Relaxed structures from a DFT study of CH3NCH2 adsorbed on Al/Rh-terminated RhAl(110)

They can include metastable forms and reference structures, such as a clean host or a free molecule. Learned potentials proposed many of the starting structures, and made any amorphous part.

A slab (Al32C2H5NRh32), relaxed in rev-vdW-DF2 with the first 32 atoms held:
72
Lattice="10.3569 0 0 -3.4523 9.7646 0 0 0 22.5" pbc="T T F"
Rh 0.863 1.221 6
Al 3.452 1.221 6
Rh 6.042 1.221 6
Al 8.631 1.221 6
Al 0 3.662 6
Rh 2.589 3.662 6
Al 5.178 3.662 6
Rh 7.768 3.662 6
Rh -0.863 6.103 6
Al 1.726 6.103 6
Rh 4.315 6.103 6
Al 6.905 6.103 6
Al -1.726 8.544 6
Rh 0.863 8.544 6
Al 3.452 8.544 6
Rh 6.042 8.544 6
Al 0 0 8.114
Rh 2.589 0 8.114
Al 5.178 0 8.114
Rh 7.768 0 8.114
Rh -0.863 2.441 8.114
Al 1.726 2.441 8.114
Rh 4.315 2.441 8.114
Al 6.905 2.441 8.114
Al -1.726 4.882 8.114
Rh 0.863 4.882 8.114
Al 3.452 4.882 8.114
Rh 6.042 4.882 8.114
Rh -2.589 7.324 8.114
Al 0 7.324 8.114
Rh 2.589 7.324 8.114
Al 5.179 7.324 8.114
Rh 0.87 1.221 10.185
Al 3.445 1.207 10.241
Rh 6.03 1.218 10.174
Al 8.636 1.221 10.241
Al 0.007 3.665 10.236
Rh 2.615 3.664 10.213
Rh 7.761 3.679 10.201
Rh -0.871 6.106 10.188
Al 1.72 6.106 10.247
Rh 4.316 6.083 10.217
Al -1.728 8.54 10.248
Rh 0.851 8.547 10.181
Al 3.454 8.547 10.223
Rh 6.054 8.538 10.176
Al 5.182 3.656 10.267
Al 6.899 6.091 10.273
Rh -0.828 2.441 12.247
Rh 0.85 4.875 12.242
Rh 2.59 7.372 12.226
Rh 4.334 9.748 12.234
Rh 4.41 2.392 12.321
Rh 6.048 4.758 12.339
Rh 7.766 7.319 12.264
Rh -0.863 9.762 12.255
Al 0.008 0.006 12.428
Al 6.984 2.378 12.398
Al 1.772 2.454 12.411
Al 0.01 7.319 12.419
Al 5.192 7.332 12.358
Al 5.193 0.007 12.461
Al 8.619 4.873 12.458
Al 3.365 4.988 12.55
N 4.579 4.643 14.002
C 4.403 3.224 14.29
H 3.455 3.035 14.825
H 5.237 2.822 14.89
H 4.89 6.522 14.935
C 4.871 5.451 15.194
H 5.849 5.176 15.621
H 4.089 5.29 15.956

A slab (Al32C2H5NRh32), relaxed in rev-vdW-DF2 with the first 32 atoms held:
72
Lattice="10.3569 0 0 -3.4523 9.7646 0 0 0 22.5" pbc="T T F"
Rh 0.863 1.221 6
Al 3.452 1.221 6
Rh 6.042 1.221 6
Al 8.631 1.221 6
Al 0 3.662 6
Rh 2.589 3.662 6
Al 5.178 3.662 6
Rh 7.768 3.662 6
Rh -0.863 6.103 6
Al 1.726 6.103 6
Rh 4.315 6.103 6
Al 6.905 6.103 6
Al -1.726 8.544 6
Rh 0.863 8.544 6
Al 3.452 8.544 6
Rh 6.042 8.544 6
Al 0 0 8.114
Rh 2.589 0 8.114
Al 5.178 0 8.114
Rh 7.768 0 8.114
Rh -0.863 2.441 8.114
Al 1.726 2.441 8.114
Rh 4.315 2.441 8.114
Al 6.905 2.441 8.114
Al -1.726 4.882 8.114
Rh 0.863 4.882 8.114
Al 3.452 4.882 8.114
Rh 6.042 4.882 8.114
Rh -2.589 7.324 8.114
Al 0 7.324 8.114
Rh 2.589 7.324 8.114
Al 5.179 7.324 8.114
Rh 0.866 1.224 10.181
Al 3.466 1.231 10.239
Rh 6.07 1.208 10.207
Al -0.001 3.668 10.241
Rh 2.59 3.663 10.185
Al 5.18 3.655 10.236
Rh 7.771 3.661 10.188
Rh -0.89 6.117 10.208
Al 1.709 6.091 10.231
Rh 4.314 6.1 10.192
Al -1.725 8.55 10.239
Rh 0.86 8.547 10.176
Rh 6.032 8.536 10.205
Al 8.63 1.217 10.262
Al 6.908 6.112 10.274
Al 3.457 8.544 10.252
Rh 2.631 0.022 12.229
Rh 4.328 2.448 12.25
Rh -0.841 2.455 12.249
Rh 6.037 4.844 12.246
Rh 2.526 7.306 12.213
Al 0.037 0.044 12.337
Rh 0.851 4.878 12.25
Rh -2.539 7.395 12.303
Rh 4.283 9.752 12.302
Al 5.174 0.014 12.428
Al 1.75 2.46 12.446
Al -1.733 4.904 12.443
Al 3.425 4.861 12.446
Al 5.124 7.203 12.414
Al 6.92 2.416 12.451
Al -0.004 7.315 12.454
N 5.285 8.417 13.87
C 6.752 8.471 14.05
H -3.293 9.386 14.604
H 7.128 7.631 14.664
H 3.493 8.221 14.96
C 4.56 8.412 15.144
H 4.665 9.382 15.66
H 4.96 7.618 15.804

A slab (Al32C2H5NRh32), relaxed in rev-vdW-DF2 with the first 32 atoms held:
72
Lattice="10.3569 0 0 -3.4523 9.7646 0 0 0 22.5" pbc="T T F"
Rh 0.863 1.221 6
Al 3.452 1.221 6
Rh 6.042 1.221 6
Al 8.631 1.221 6
Al 0 3.662 6
Rh 2.589 3.662 6
Al 5.178 3.662 6
Rh 7.768 3.662 6
Rh -0.863 6.103 6
Al 1.726 6.103 6
Rh 4.315 6.103 6
Al 6.905 6.103 6
Al -1.726 8.544 6
Rh 0.863 8.544 6
Al 3.452 8.544 6
Rh 6.042 8.544 6
Al 0 0 8.114
Rh 2.589 0 8.114
Al 5.178 0 8.114
Rh 7.768 0 8.114
Rh -0.863 2.441 8.114
Al 1.726 2.441 8.114
Rh 4.315 2.441 8.114
Al 6.905 2.441 8.114
Al -1.726 4.882 8.114
Rh 0.863 4.882 8.114
Al 3.452 4.882 8.114
Rh 6.042 4.882 8.114
Rh -2.589 7.324 8.114
Al 0 7.324 8.114
Rh 2.589 7.324 8.114
Al 5.179 7.324 8.114
Rh 0.862 1.23 10.171
Al 3.448 1.234 10.239
Rh 6.076 1.203 10.219
Al -0.006 3.661 10.247
Rh 2.583 3.668 10.182
Al 5.174 3.667 10.241
Rh 7.765 3.658 10.19
Rh -0.86 6.095 10.174
Al 1.715 6.087 10.239
Rh 4.319 6.118 10.207
Al 6.903 6.1 10.246
Al -1.727 8.541 10.226
Rh 0.858 8.549 10.177
Rh 6.004 8.56 10.227
Al 8.626 1.226 10.263
Al 3.453 8.535 10.254
Rh 2.58 0.008 12.24
Rh 4.304 2.468 12.242
Rh -2.578 7.327 12.222
Rh 2.531 7.304 12.219
Al 0.035 0.023 12.308
Rh 9.488 2.432 12.26
Rh 0.838 4.864 12.26
Rh 6.035 4.875 12.256
Al 5.089 0.061 12.358
Al 3.438 4.889 12.437
Al 8.617 4.886 12.446
Al -0.029 7.314 12.424
Rh 4.196 9.705 12.412
Al 1.732 2.451 12.455
Al 6.895 2.454 12.455
Al 5.252 7.257 12.605
N 4.843 8.491 14.136
H 2.776 8.03 14.252
C 3.523 8.856 14.308
H 6.819 8.868 14.793
C 5.785 8.995 15.147
H 3.297 9.591 15.091
H 9.054 0.293 15.374
H 5.665 8.393 16.062

A slab (Al32C2H5NRh32), relaxed in rev-vdW-DF2 with the first 32 atoms held:
72
Lattice="10.3569 0 0 -3.4523 9.7646 0 0 0 22.5" pbc="T T F"
Rh 0.863 1.221 6
Al 3.452 1.221 6
Rh 6.042 1.221 6
Al 8.631 1.221 6
Al 0 3.662 6
Rh 2.589 3.662 6
Al 5.178 3.662 6
Rh 7.768 3.662 6
Rh -0.863 6.103 6
Al 1.726 6.103 6
Rh 4.315 6.103 6
Al 6.905 6.103 6
Al -1.726 8.544 6
Rh 0.863 8.544 6
Al 3.452 8.544 6
Rh 6.042 8.544 6
Al 0 0 8.114
Rh 2.589 0 8.114
Al 5.178 0 8.114
Rh 7.768 0 8.114
Rh -0.863 2.441 8.114
Al 1.726 2.441 8.114
Rh 4.315 2.441 8.114
Al 6.905 2.441 8.114
Al -1.726 4.882 8.114
Rh 0.863 4.882 8.114
Al 3.452 4.882 8.114
Rh 6.042 4.882 8.114
Rh -2.589 7.324 8.114
Al 0 7.324 8.114
Rh 2.589 7.324 8.114
Al 5.179 7.324 8.114
Rh 0.866 1.218 10.176
Al 3.452 1.215 10.239
Rh 6.051 1.229 10.205
Rh 2.616 3.648 10.208
Al 0.017 3.673 10.231
Rh 7.769 3.664 10.193
Rh -0.864 6.102 10.185
Al 1.727 6.097 10.241
Rh 4.313 6.103 10.188
Al 6.903 6.11 10.236
Al -1.739 8.534 10.239
Rh 0.861 8.54 10.181
Rh 6.013 8.556 10.207
Al 8.627 1.22 10.252
Al 5.175 3.653 10.275
Al 3.453 8.548 10.262
Rh -0.799 2.458 12.213
Rh 6.046 4.921 12.246
Rh 2.567 7.31 12.249
Rh 7.756 7.316 12.25
Rh -0.904 9.743 12.229
Rh 7.8 0.012 12.302
Rh 4.265 2.37 12.303
Rh 0.875 4.887 12.25
Al 1.689 9.721 12.337
Al 6.961 2.561 12.416
Al -1.698 4.903 12.446
Al 3.459 4.861 12.443
Al -0.024 7.305 12.446
Al -3.447 9.75 12.427
Al 1.731 2.45 12.454
Al 5.163 7.349 12.451
N 6.797 1.346 13.87
C 5.329 1.293 14.049
H 5.017 0.375 14.598
H 4.954 2.132 14.665
H 8.588 1.537 14.963
C 7.521 1.342 15.145
H 7.417 0.369 15.653
H 7.118 2.13 15.81

A slab (Al32C2H5NRh32), relaxed in rev-vdW-DF2 with the first 32 atoms held:
72
Lattice="10.3569 0 0 -3.4523 9.7646 0 0 0 22.5" pbc="T T F"
Rh 0.863 1.221 6
Al 3.452 1.221 6
Rh 6.042 1.221 6
Al 8.631 1.221 6
Al 0 3.662 6
Rh 2.589 3.662 6
Al 5.178 3.662 6
Rh 7.768 3.662 6
Rh -0.863 6.103 6
Al 1.726 6.103 6
Rh 4.315 6.103 6
Al 6.905 6.103 6
Al -1.726 8.544 6
Rh 0.863 8.544 6
Al 3.452 8.544 6
Rh 6.042 8.544 6
Al 0 0 8.114
Rh 2.589 0 8.114
Al 5.178 0 8.114
Rh 7.768 0 8.114
Rh -0.863 2.441 8.114
Al 1.726 2.441 8.114
Rh 4.315 2.441 8.114
Al 6.905 2.441 8.114
Al -1.726 4.882 8.114
Rh 0.863 4.882 8.114
Al 3.452 4.882 8.114
Rh 6.042 4.882 8.114
Rh -2.589 7.324 8.114
Al 0 7.324 8.114
Rh 2.589 7.324 8.114
Al 5.179 7.324 8.114
Rh 0.865 1.219 10.186
Al 3.443 1.231 10.248
Rh 6.039 1.226 10.187
Al 8.638 1.221 10.242
Al 0.002 3.655 10.242
Rh 2.596 3.675 10.198
Rh 7.773 3.658 10.16
Rh -0.869 6.104 10.187
Al 1.723 6.104 10.227
Al -1.739 8.55 10.248
Al 3.45 8.547 10.227
Rh 6.032 8.534 10.198
Rh 0.84 8.561 10.174
Al 5.183 3.669 10.253
Rh 4.312 6.105 10.253
Al 6.9 6.096 10.253
Rh 4.299 2.465 12.249
Rh 0.872 4.894 12.237
Rh 7.741 7.331 12.248
Rh 2.441 7.429 12.201
Rh 4.308 9.754 12.236
Rh 2.568 0.016 12.261
Rh -0.845 2.429 12.25
Rh 6.173 4.79 12.289
Al 5.141 0.063 12.425
Al 6.945 2.413 12.434
Al 1.725 2.455 12.449
Al -1.685 4.854 12.434
Al -0.07 7.338 12.426
Al 6.891 9.762 12.449
Al 3.471 4.96 12.509
Al 5.114 7.282 12.505
N 4.279 6.134 13.947
C 5.465 5.296 14.227
H 5.194 4.386 14.789
H 6.233 5.857 14.787
H 2.716 7.243 14.843
C 3.584 6.633 15.147
H 3.226 5.793 15.767
H 4.26 7.26 15.754
